Computed properties of Lu2In4C3At6 (C2/m)

This crystal was modelled from Lu2CAt2 (P-3m1; itself a constructed crystal) by replacing 66.7% of the Lu by In in an ordered pattern.

Method
Structure relaxed by r2SCAN+D3(BJ) in the program VASP. Relaxed separately: rev-vdW-DF2 (VASP).

Computing times, on virtual CPUs of a shared Intel Xeon server
Method | k-points | One run
r2SCAN+D3(BJ) (VASP) | 6×6×3 | 3.9 min on 16 CPUs
rev-vdW-DF2 (VASP) | 6×6×3 | 3.4 min on 16 CPUs
SCAN+rVV10 (VASP) | 6×6×3 | 9 min on 12 CPUs
One run is the wall time to compute the 15-atom cell from scratch, at fixed geometry with those k-points, plus any analysis of its bands, orbitals and charges, which differs between methods.

The formation energy's elemental references include diamond-cubic C. Spin-orbit coupling splits the 6p bands of At by 2 eV or more, so the gaps, masses and densities of states of a method without it are rough. The density of states is a broadened average over interpolated bands, and can be 20% or more from the value at the Fermi level itself.

Properties
Method | Formation energy (eV/atom) | Volume per atom (Å³) | Density of states within 0.4 eV of E_F (states/eV per atom)
r2SCAN+D3(BJ) | −0.229 | 26.54 | 0.15
rev-vdW-DF2 | −0.079 | 26.63 | 0.25

It has no band gap in r2SCAN+D3(BJ), and the states at the Fermi level are mainly At p.

Stability
Its r2SCAN+D3(BJ) energy of mixing from Lu2CAt2 and In2CAt2 in the P-3m1 structure is −11 meV/atom.

Structure
The crystal is monoclinic (C2/m). Its primitive cell in fractional coordinates:
a, b, c = 6.741, 6.571, 10.469 Å; α, β, γ = 90.52°, 88.99°, 120.86°
C 0.0004 0.0009 0
C 0.3329 0.6658 0
C 0.6667 0.3333 0
In 0.9936 0.6765 0.8861
In 0.6504 0.9901 0.8861
In 0.3397 0.9901 0.1139
In 0.6829 0.6765 0.1139
Lu 0.3456 0.3333 0.891
Lu 0.9878 0.3333 0.109
At 0 0.6643 0.3301
At 0.3307 0.3333 0.3168
At 0.6691 0.0024 0.3301
At 0.3333 0.0024 0.6699
At 0.6643 0.6643 0.6699
At 0.0026 0.3333 0.6832